Relaxed structures: Fm-3m NaF(100) on Fm-3m BaS(100)

10 cells of NaF(100) on 5 of BaS(100), with [021] along [01-3]; the film is strained by −0.6% and −0.6% in the plane and +0.5% along its normal. The learned potential PET-MAD placed the film on the substrate, for up to three pairs of terminations. DFT then relaxed up to 6 Å on each side of the interface, with the rest of the substrate held and the rest of the film rigid, and the same atoms of each slab alone.

The interface (30 Ba, 80 F, 80 Na and 30 S atoms), relaxed in r2SCAN+rVV10:
220
Lattice="4.517 9.034 0 -9.034 4.517 0 0 0 50.4" pbc="T T F"
Ba -2.255 2.259 7.693
S -9.032 4.519 7.699
S -4.515 4.519 7.699
S 0.002 4.519 7.699
Ba -6.772 6.776 7.693
Ba -2.255 6.776 7.693
Ba 2.262 6.776 7.693
S -4.515 9.036 7.699
S 0.002 9.036 7.699
Ba -2.255 11.293 7.693
S -2.257 2.264 10.825
Ba -9.03 4.521 10.833
Ba -4.513 4.521 10.833
Ba 0.004 4.521 10.833
S -6.774 6.781 10.825
S -2.257 6.781 10.825
S 2.26 6.781 10.825
Ba -4.513 9.038 10.833
Ba 0.004 9.038 10.833
S -2.257 11.298 10.825
S 0 0 14.042
Ba -2.259 2.259 14.042
S -4.517 4.517 14.042
S 0 4.517 14.042
Ba -6.775 6.776 14.042
Ba -2.259 6.776 14.042
Ba 2.259 6.776 14.042
S -4.517 9.034 14.042
S 0 9.034 14.042
Ba -2.258 11.293 14.042
Ba 0 0 17.236
S -2.259 2.259 17.236
Ba -4.517 4.517 17.236
Ba 0 4.517 17.236
S -6.775 6.776 17.236
S -2.259 6.776 17.236
S 2.259 6.776 17.236
Ba -4.517 9.034 17.236
Ba 0 9.034 17.236
S -2.258 11.293 17.236
S 0.002 0.007 20.437
Ba -2.262 2.251 20.441
S -4.51 4.517 20.426
Ba -6.767 6.772 20.445
Ba -2.265 6.782 20.447
S -4.522 9.037 20.444
S -0.001 9.029 20.434
Ba -2.259 11.293 20.394
S 0 4.519 20.482
Ba 2.265 6.783 20.451
S -2.256 11.297 23.475
S -2.261 2.247 23.612
Ba -9.009 4.506 23.607
Ba -4.53 4.496 23.588
Ba -0.003 4.514 23.592
S -6.759 6.774 23.617
S -2.273 6.779 23.631
S 2.262 6.795 23.634
Ba -4.497 9.06 23.619
Ba -0.021 9.055 23.6
F -4.856 3.837 26.297
F -8.208 4.195 26.32
F -0.695 9.509 26.311
F -4.06 9.877 26.337
Na -2.199 11.366 26.27
Na -3.418 1.982 26.443
Na -6.363 5.635 26.455
Na 3.57 7.21 26.503
Na -2.554 8.105 26.487
F -4.464 6.879 26.648
Na -0.483 1.539 26.696
Na -3.004 5.181 26.663
Na 0.64 7.677 26.71
Na -5.903 8.575 26.738
F 2.343 9.116 26.65
F 1.297 2.831 26.828
F -1.711 3.387 26.789
F -1.161 6.409 26.827
F 1.865 5.846 26.864
Na 0.073 4.625 26.983
F -2.189 11.383 28.687
F -3.564 1.915 28.848
Na -4.908 3.718 28.802
Na -8.073 4.15 28.814
Na -0.82 9.587 28.819
Na -3.989 10.016 28.824
F -6.272 5.491 28.856
Na -4.45 6.865 28.922
F -2.627 8.246 28.865
Na 2.329 9.127 28.924
F -5.326 11.821 28.876
F -0.397 1.436 28.972
Na -1.76 3.262 29.015
F -3.108 5.075 28.958
Na -1.284 6.438 29.033
Na -7.617 7.3 29.037
F 0.534 7.789 28.984
F -5.789 8.66 28.995
F 0.065 4.61 29.139
Na 1.894 5.962 29.056
Na -0.38 1.437 31.247
Na -3.559 1.895 31.207
F -4.91 3.696 31.186
F -8.05 4.15 31.191
Na -3.107 5.057 31.243
Na -6.249 5.499 31.209
F -4.447 6.867 31.23
Na -2.648 8.238 31.211
F 2.327 9.129 31.231
F -0.846 9.592 31.191
F -3.985 10.043 31.196
Na -2.19 11.387 31.18
Na -5.336 11.845 31.216
F -1.753 3.244 31.27
Na 0.066 4.609 31.316
F 1.888 5.978 31.286
F -1.299 6.431 31.277
F -7.599 7.307 31.279
Na 0.515 7.787 31.253
Na -5.79 8.678 31.257
F -0.383 1.449 33.534
F -3.545 1.901 33.534
Na -1.738 3.256 33.534
Na -4.9 3.708 33.534
Na -8.062 4.16 33.534
F 0.069 4.611 33.534
F -3.093 5.063 33.534
F -6.255 5.515 33.534
Na 1.876 5.966 33.534
Na -1.286 6.418 33.534
Na -4.448 6.87 33.534
Na -7.61 7.322 33.534
F 0.521 7.773 33.534
F -2.641 8.225 33.534
F -5.803 8.677 33.534
Na 2.327 9.128 33.534
Na -0.835 9.58 33.534
Na -3.996 10.032 33.534
F -2.19 11.387 33.534
F -5.351 11.838 33.534
Na -0.383 1.449 35.817
Na -3.545 1.901 35.817
F -1.738 3.256 35.817
F -4.9 3.708 35.817
F -8.062 4.16 35.817
Na 0.069 4.611 35.817
Na -3.093 5.063 35.817
Na -6.255 5.515 35.817
F 1.876 5.966 35.817
F -1.286 6.418 35.817
F -4.448 6.87 35.817
F -7.61 7.322 35.817
Na 0.521 7.773 35.817
Na -2.641 8.225 35.817
Na -5.803 8.677 35.817
F 2.327 9.128 35.817
F -0.835 9.58 35.817
F -3.996 10.032 35.817
Na -2.19 11.387 35.817
Na -5.351 11.838 35.817
F -0.383 1.449 38.101
F -3.545 1.901 38.101
Na -1.738 3.256 38.101
Na -4.9 3.708 38.101
Na -8.062 4.16 38.101
F 0.069 4.611 38.101
F -3.093 5.063 38.101
F -6.255 5.515 38.101
Na 1.876 5.966 38.101
Na -1.286 6.418 38.101
Na -4.448 6.87 38.101
Na -7.61 7.322 38.101
F 0.521 7.773 38.101
F -2.641 8.225 38.101
F -5.803 8.677 38.101
Na 2.327 9.128 38.101
Na -0.835 9.58 38.101
Na -3.996 10.032 38.101
F -2.19 11.387 38.101
F -5.351 11.838 38.101
Na -0.377 1.452 40.4
Na -3.539 1.904 40.4
F -1.731 3.26 40.394
F -4.893 3.711 40.394
F -8.055 4.163 40.394
Na 0.075 4.614 40.4
Na -3.087 5.066 40.4
Na -6.249 5.518 40.4
F 1.883 5.97 40.394
F -1.279 6.422 40.394
F -4.441 6.873 40.394
F -7.603 7.325 40.394
Na 0.526 7.776 40.4
Na -2.636 8.228 40.4
Na -5.798 8.68 40.4
F 2.334 9.132 40.394
F -0.828 9.583 40.394
F -3.989 10.035 40.394
Na -2.184 11.39 40.4
Na -5.346 11.842 40.4
F -0.381 1.447 42.716
F -3.543 1.899 42.716
Na -1.738 3.254 42.679
Na -4.9 3.705 42.679
Na -8.062 4.157 42.679
F 0.07 4.609 42.716
F -3.092 5.061 42.716
F -6.254 5.513 42.716
Na 1.876 5.964 42.679
Na -1.286 6.415 42.679
Na -4.448 6.867 42.679
Na -7.61 7.319 42.679
F 0.522 7.771 42.716
F -2.64 8.223 42.716
F -5.802 8.675 42.716
Na 2.328 9.126 42.679
Na -0.834 9.577 42.679
Na -3.996 10.029 42.679
F -2.188 11.385 42.716
F -5.35 11.836 42.716

The strained slab of Fm-3m NaF(100) alone (80 F and 80 Na atoms), relaxed in r2SCAN+rVV10:
160
Lattice="4.517 9.034 0 -9.034 4.517 0 0 0 30.24" pbc="T T F"
Na -0.384 1.449 7.105
Na -3.546 1.9 7.108
F -1.739 3.255 7.091
F -4.901 3.707 7.089
F -8.062 4.159 7.09
Na 0.067 4.61 7.111
Na -3.095 5.062 7.106
Na -6.256 5.514 7.105
F 1.875 5.966 7.09
F -1.287 6.418 7.09
F -4.449 6.869 7.089
F -7.611 7.321 7.089
Na 0.52 7.772 7.104
Na -2.642 8.225 7.106
Na -5.804 8.677 7.104
F 2.327 9.127 7.09
F -0.835 9.579 7.089
F -3.997 10.031 7.088
Na -2.191 11.386 7.105
Na -5.353 11.838 7.107
F -0.383 1.45 9.396
F -3.545 1.901 9.396
Na -1.74 3.256 9.393
Na -4.901 3.708 9.391
Na -8.063 4.16 9.393
F 0.068 4.611 9.396
F -3.094 5.064 9.395
F -6.255 5.515 9.396
Na 1.875 5.967 9.392
Na -1.287 6.418 9.39
Na -4.45 6.87 9.392
Na -7.611 7.321 9.391
F 0.52 7.774 9.395
F -2.642 8.226 9.395
F -5.804 8.676 9.395
Na 2.327 9.128 9.392
Na -0.836 9.579 9.392
Na -3.997 10.03 9.392
F -2.19 11.386 9.395
F -5.352 11.838 9.396
Na -0.383 1.451 11.692
Na -3.545 1.903 11.691
F -1.738 3.258 11.691
F -4.899 3.709 11.691
F -8.061 4.161 11.691
Na 0.069 4.613 11.691
Na -3.093 5.065 11.691
Na -6.254 5.516 11.691
F 1.876 5.968 11.691
F -1.286 6.42 11.69
F -4.447 6.871 11.691
F -7.61 7.323 11.691
Na 0.52 7.775 11.691
Na -2.641 8.226 11.69
Na -5.803 8.677 11.692
F 2.328 9.13 11.691
F -0.834 9.581 11.691
F -3.996 10.033 11.691
Na -2.189 11.388 11.691
Na -5.351 11.839 11.691
F -0.382 1.451 13.986
F -3.543 1.903 13.986
Na -1.737 3.258 13.986
Na -4.899 3.71 13.986
Na -8.06 4.162 13.986
F 0.07 4.613 13.986
F -3.092 5.065 13.986
F -6.254 5.517 13.986
Na 1.877 5.968 13.986
Na -1.285 6.42 13.986
Na -4.447 6.872 13.986
Na -7.609 7.323 13.986
F 0.522 7.775 13.986
F -2.64 8.227 13.986
F -5.802 8.678 13.986
Na 2.329 9.13 13.986
Na -0.833 9.582 13.986
Na -3.995 10.034 13.986
F -2.188 11.389 13.986
F -5.35 11.84 13.986
Na -0.382 1.451 16.269
Na -3.543 1.903 16.269
F -1.737 3.258 16.269
F -4.899 3.71 16.269
F -8.06 4.162 16.269
Na 0.07 4.613 16.269
Na -3.092 5.065 16.269
Na -6.254 5.517 16.269
F 1.877 5.968 16.269
F -1.285 6.42 16.269
F -4.447 6.872 16.269
F -7.609 7.323 16.269
Na 0.522 7.775 16.269
Na -2.64 8.227 16.269
Na -5.802 8.678 16.269
F 2.329 9.13 16.269
F -0.833 9.582 16.269
F -3.995 10.034 16.269
Na -2.188 11.389 16.269
Na -5.35 11.84 16.269
F -0.382 1.451 18.553
F -3.543 1.903 18.553
Na -1.737 3.258 18.553
Na -4.899 3.71 18.553
Na -8.06 4.162 18.553
F 0.07 4.613 18.553
F -3.092 5.065 18.553
F -6.254 5.517 18.553
Na 1.877 5.968 18.553
Na -1.285 6.42 18.553
Na -4.447 6.872 18.553
Na -7.609 7.323 18.553
F 0.522 7.775 18.553
F -2.64 8.227 18.553
F -5.802 8.678 18.553
Na 2.329 9.13 18.553
Na -0.833 9.582 18.553
Na -3.995 10.034 18.553
F -2.188 11.389 18.553
F -5.35 11.84 18.553
F -1.73 3.261 20.845
F -4.892 3.713 20.845
F -8.054 4.165 20.845
F 1.884 5.972 20.845
F -1.278 6.423 20.845
F -4.44 6.875 20.845
F -7.602 7.327 20.845
F 2.336 9.134 20.845
F -0.826 9.585 20.845
F -3.988 10.037 20.845
Na -0.376 1.454 20.852
Na -3.538 1.906 20.852
Na 0.076 4.616 20.852
Na -3.086 5.068 20.852
Na -6.248 5.52 20.852
Na 0.527 7.778 20.852
Na -2.634 8.23 20.852
Na -5.796 8.682 20.852
Na -2.183 11.392 20.852
Na -5.345 11.844 20.852
Na -1.737 3.255 23.131
Na -4.898 3.707 23.131
Na -8.06 4.159 23.131
Na 1.877 5.966 23.131
Na -1.285 6.417 23.131
Na -4.447 6.869 23.131
Na -7.609 7.321 23.131
Na 2.329 9.127 23.131
Na -0.833 9.579 23.131
Na -3.995 10.031 23.131
F -0.38 1.449 23.168
F -3.542 1.901 23.168
F 0.071 4.611 23.168
F -3.091 5.063 23.168
F -6.252 5.515 23.168
F 0.523 7.773 23.168
F -2.639 8.225 23.168
F -5.801 8.676 23.168
F -2.187 11.387 23.168
F -5.349 11.838 23.168
